Relaxed surfaces of NbCuNi2 (I4/mmm)

Miller indices refer to the conventional cell with roughly a = 3.7 Å, c = 7.5 Å. A slab's termination, or an adsorbate's site, needn't be the most stable one. Unless it was free, the lattice is the bulk crystal's, which may come from another functional.

A (112) slab (7 Cu, 7 Nb and 14 Ni atoms), relaxed in r2SCAN:
28
Lattice="4.4404 0 0 0 5.2718 0 0 0 27.5074" pbc="T T F"
Cu 0.071 2.636 7.346
Nb 0.002 0 7.442
Ni 2.249 1.345 7.451
Ni 2.249 3.927 7.451
Nb 2.92 2.636 9.446
Cu 2.885 0 9.537
Ni 0.654 1.307 9.523
Ni 0.654 3.965 9.523
Nb 1.302 0 11.64
Ni 3.531 1.325 11.641
Cu 1.324 2.636 11.618
Ni 3.531 3.947 11.641
Cu 4.187 0 13.754
Ni 1.966 1.32 13.754
Nb 4.187 2.636 13.754
Ni 1.966 3.952 13.754
Nb 2.631 0 15.868
Ni 0.402 1.325 15.866
Cu 2.609 2.636 15.89
Ni 0.402 3.947 15.866
Cu 1.048 0 17.97
Ni 3.279 1.307 17.984
Ni 3.279 3.965 17.984
Nb 1.013 2.636 18.061
Nb 3.931 0 20.066
Ni 1.684 1.345 20.056
Ni 1.684 3.927 20.056
Cu 3.861 2.636 20.162

A (001) slab (4 Cu, 4 Nb and 8 Ni atoms), relaxed in r2SCAN with the first 8 atoms held:
16
Lattice="3.7278 0 0 0 3.7278 0 0 0 27.2868" pbc="T T F"
Cu 0 0 10.963
Nb 1.864 1.864 10.963
Ni 1.864 0 12.75
Ni 0 1.864 12.75
Nb 0 0 14.537
Cu 1.864 1.864 14.537
Ni 1.864 0 16.323
Ni 0 1.864 16.323
Nb 0 0 7.387
Cu 1.864 1.864 7.54
Ni 1.864 0 9.174
Ni 0 1.864 9.174
Cu 0 0 18.123
Nb 1.864 1.864 18.153
Ni 1.864 0 19.785
Ni 0 1.864 19.785
